Relaxed structures from a DFT study of an O vacancy near the interface of Al2O3 on GaN(0001)

They can include metastable forms and reference structures, such as a clean host or a free molecule. Learned potentials proposed many of the starting structures, and made any amorphous part.

A reaction's end (Al52Ga75H5N75O78, charge +1), relaxed in HSE06:
285
Lattice="11.4785 0 0 -0.4415 11.47 0 -0.3313 -0.3754 23.6772" pbc="T T T"
N 7.861 5.502 0.039
N 0.795 10.095 0.042
N 8.74 2.462 0.114
N 2.523 4.014 0.097
N 10.956 4.792 0.128
N 6.959 8.553 0.147
N 6.54 0.173 0.235
N 0.339 1.691 0.2
N 4.745 6.273 0.183
N 3.9 9.368 0.186
N 1.682 7.066 0.255
N 10.047 7.834 0.274
N 9.16 10.888 0.282
Ga 5.164 1.488 0.68
Ga 2.159 2.199 0.716
Ga 7.355 3.743 0.679
Ga 2.547 10.634 0.749
Ga 8.302 0.731 0.85
Ga 10.476 3.011 0.772
Ga 4.314 4.472 0.764
Ga 1.223 5.25 0.815
Ga 9.575 6.008 0.801
Ga 6.556 6.752 0.778
Ga 3.477 7.579 0.829
Ga 0.34 8.36 0.832
Ga 5.668 9.828 0.827
Ga 10.967 11.341 0.806
Ga 8.685 9.081 0.879
N 5.189 1.435 2.668
N 2.118 2.197 2.681
N 10.507 2.967 2.721
N 7.4 3.723 2.677
N 4.311 4.485 2.722
N 6.534 6.78 2.735
N 2.545 10.616 2.71
N 10.959 11.368 2.744
N 8.293 0.684 2.775
N 1.232 5.258 2.751
N 9.616 6.01 2.751
N 3.44 7.557 2.762
N 0.357 8.325 2.767
N 8.726 9.081 2.802
N 5.651 9.845 2.761
Ga 3.437 0.927 3.347
Ga 5.645 3.208 3.334
Ga 6.513 0.174 3.365
Ga 0.358 1.691 3.36
Ga 8.733 2.477 3.365
Ga 2.553 3.971 3.367
Ga 10.946 4.743 3.387
Ga 7.845 5.492 3.361
Ga 4.767 6.266 3.364
Ga 1.675 7.038 3.398
Ga 10.063 7.796 3.389
Ga 6.96 8.56 3.405
Ga 3.873 9.35 3.374
Ga 0.802 10.104 3.405
Ga 9.184 10.874 3.393
N 6.525 0.156 5.316
N 3.429 0.912 5.308
N 0.356 1.676 5.317
N 8.751 2.45 5.321
N 5.649 3.203 5.296
N 2.548 3.966 5.326
N 10.954 4.731 5.341
N 7.856 5.497 5.316
N 4.767 6.27 5.32
N 1.672 7.023 5.344
N 10.071 7.79 5.341
N 6.971 8.567 5.35
N 3.873 9.334 5.324
N 0.795 10.085 5.35
N 9.193 10.861 5.34
Ga 8.296 0.661 5.947
Ga 5.194 1.422 5.94
Ga 7.415 3.713 5.94
Ga 4.323 4.478 5.929
Ga 2.112 2.181 5.971
Ga 10.518 2.945 5.973
Ga 1.235 5.244 5.992
Ga 9.622 6.003 5.956
Ga 6.538 6.774 5.953
Ga 3.439 7.547 5.955
Ga 0.356 8.299 5.989
Ga 8.751 9.072 5.964
Ga 5.635 9.844 5.961
Ga 2.557 10.602 5.982
Ga -0.52 11.368 5.981
N -0.064 -0.117 7.938
N 8.302 0.64 7.9
N 5.186 1.409 7.887
N 2.109 2.172 7.935
N 10.532 2.929 7.938
N 7.425 3.699 7.891
N 4.326 4.475 7.88
N 9.625 5.988 7.908
N 6.553 6.783 7.909
N 3.437 7.539 7.902
N 0.363 8.279 7.946
N 8.769 9.064 7.918
N 5.627 9.84 7.914
N 2.552 10.585 7.937
N 1.236 5.237 7.969
Ga 6.526 0.159 8.533
Ga 8.753 2.418 8.527
Ga 5.65 3.187 8.483
Ga 2.579 3.949 8.541
Ga 7.865 5.48 8.524
Ga 4.767 6.271 8.489
Ga 6.983 8.597 8.502
Ga 3.432 0.896 8.567
Ga 0.361 1.645 8.616
Ga 10.927 4.723 8.575
Ga 1.705 7.031 8.603
Ga 10.073 7.759 8.558
Ga 3.867 9.304 8.584
Ga 0.796 10.058 8.593
Ga 9.204 10.856 8.551
N 5.654 3.171 10.418
N 4.807 6.268 10.419
N 6.516 0.186 10.479
N 3.409 0.889 10.526
N 8.763 2.413 10.467
N 2.616 3.944 10.52
N 7.848 5.468 10.495
N 10.063 7.725 10.513
N 6.989 8.644 10.463
N 3.85 9.288 10.54
N 9.226 10.857 10.495
N 0.359 1.614 10.623
N 10.904 4.718 10.558
N 1.726 7.007 10.589
N 0.796 10.001 10.557
Ga 6.569 6.832 10.923
Ga 7.406 3.658 11.044
Ga 4.411 4.487 11.011
Ga 1.253 5.202 11.025
Ga 5.176 1.433 11.112
Ga 10.488 2.905 11.131
Ga 8.785 9.09 11.053
Ga 5.607 9.893 11.079
Ga 8.298 0.632 11.163
Ga 2.133 2.178 11.196
Ga 9.556 5.99 11.238
Ga 0.341 8.219 11.189
Ga 2.536 10.568 11.183
Ga -0.512 11.254 11.257
Ga 3.524 7.497 11.361
H 8.354 0.562 12.703
O 5.031 4.66 12.844
O 6.511 7.199 12.811
O 7.347 3.234 12.856
O 1.062 5.059 12.871
O 8.981 8.953 12.897
O 5.248 10.151 12.903
O 4.892 1.66 12.965
O 1.866 2.484 13.046
O 2.477 10.892 13.045
O 10.417 3 13.086
O 9.031 6.134 13.112
O 0.119 7.905 13.1
O -0.319 10.723 13.074
Al 4.98 6.346 13.298
Al 8.111 7.638 13.647
Al 5.646 3.148 13.745
Al 0.524 3.588 13.774
Al 4.499 -0.14 13.897
Al 8.756 2.889 13.886
Al 0.65 6.431 13.878
Al 10.498 9.22 14.013
Al 5.279 8.832 14.061
Al 1.083 11.108 14.237
H 2.81 7.241 14.404
Al 2.796 2.419 14.571
O 8.704 1.342 14.774
O 2.169 6.638 14.807
O 6.955 8.729 14.807
O 4.159 3.498 14.937
O -0.329 5.285 14.865
Al 9.302 5.762 14.905
O 5.006 7.143 14.867
O 4.082 9.656 15.035
O 5.631 0.493 15.1
O 3.163 0.759 15.134
O 9.583 7.644 15.081
O 0.468 0.793 15.175
O 6.684 2.967 15.236
O 8.942 4.055 15.156
O 0.678 9.637 15.208
O 9.443 10.264 15.188
Al 10.187 0.508 15.362
O 1.338 3.169 15.371
O 7.408 5.983 15.54
Al 7.102 1.202 15.662
Al 7.987 9.685 15.951
Al 6.467 7.393 16.1
Al 7.446 4.246 16.272
Al 4.585 0.892 16.541
Al 2.289 6.556 16.611
O 7.307 11.123 16.614
Al 0.616 1.983 16.654
Al 4.328 3.995 16.651
Al -0.265 5.066 16.663
Al 3.969 9.255 16.72
O 10.35 1.403 16.859
O 9.611 5.843 16.914
O 2.498 8.278 16.905
Al 0.912 9.214 16.893
Al 9.582 7.625 17.049
O 7.913 8.276 17.034
O 0.644 6.452 17.061
O 6.204 1.487 17.27
O 3.825 2.402 17.263
O 5.903 4.559 17.323
O 3.216 5.255 17.306
O 5.253 8.083 17.291
O 10.708 8.958 17.42
O -0.088 3.535 17.491
O 3.976 10.835 17.522
O 8.497 3.821 17.75
Al 9.603 2.487 18.02
Al 7.183 0.398 18.136
O 1.522 1.431 18.12
O 1.519 9.927 18.47
Al 9.023 5.364 18.696
O 8.524 1.237 18.784
Al 3.292 2.36 18.953
O 9.665 7.22 18.955
Al 5.045 7.711 19.037
Al 10.271 9.363 19.123
Al 1.529 0.033 19.238
Al 5.869 4.655 19.163
O 2.124 3.725 19.297
O 8.672 10.143 19.346
O 5.917 10.828 19.287
O -0.634 11.064 19.336
Al 0.31 3.509 19.393
O 10.699 4.985 19.384
Al 2.93 5.344 19.404
O 4.632 6.035 19.363
O 3.733 8.863 19.392
Al 4.098 10.709 19.404
O 10.588 2.226 19.518
O 1.703 6.675 19.462
O 3.382 0.654 19.628
Al 1.929 8.487 19.628
Al 9.869 0.55 19.708
O 4.785 3.31 19.662
O 7.507 5.206 19.691
Al -0.201 6.683 19.758
O 6.473 8.117 19.91
Al 7.113 9.698 19.877
O 0.101 8.504 20.026
O 1.572 -0.246 21.154
O 6.727 2.134 21.342
O 0.548 3.682 21.298
O 3.051 5.15 21.305
O 3.965 10.644 21.331
O 9.31 0.643 21.426
O 2.023 8.691 21.447
O 5.791 4.801 21.537
O 10.768 6.326 21.511
O 3.399 2.321 21.566
Al 5.231 2.974 21.566
O 8.965 3.877 21.578
O 7.255 9.747 21.638
Al 3.157 0.49 21.694
Al 7.59 5.136 21.654
O 8.013 6.927 21.708
O 4.814 7.657 21.73
O 10.04 9.274 21.721
Al 0.476 9.625 21.782
Al 8.337 2.154 21.909
Al 2.234 3.67 21.898
Al 10.605 4.542 21.932
Al 6.622 8.069 21.89
Al 4.472 5.913 22.01
Al 3.647 9.02 22.013
Al 9.627 7.531 22.125
Al 8.77 10.482 22.144
H 6.241 -0.232 22.893
H -0.01 1.29 22.858
H 1.348 6.713 22.915
N 3.094 0.522 23.66
N 5.26 2.873 23.659
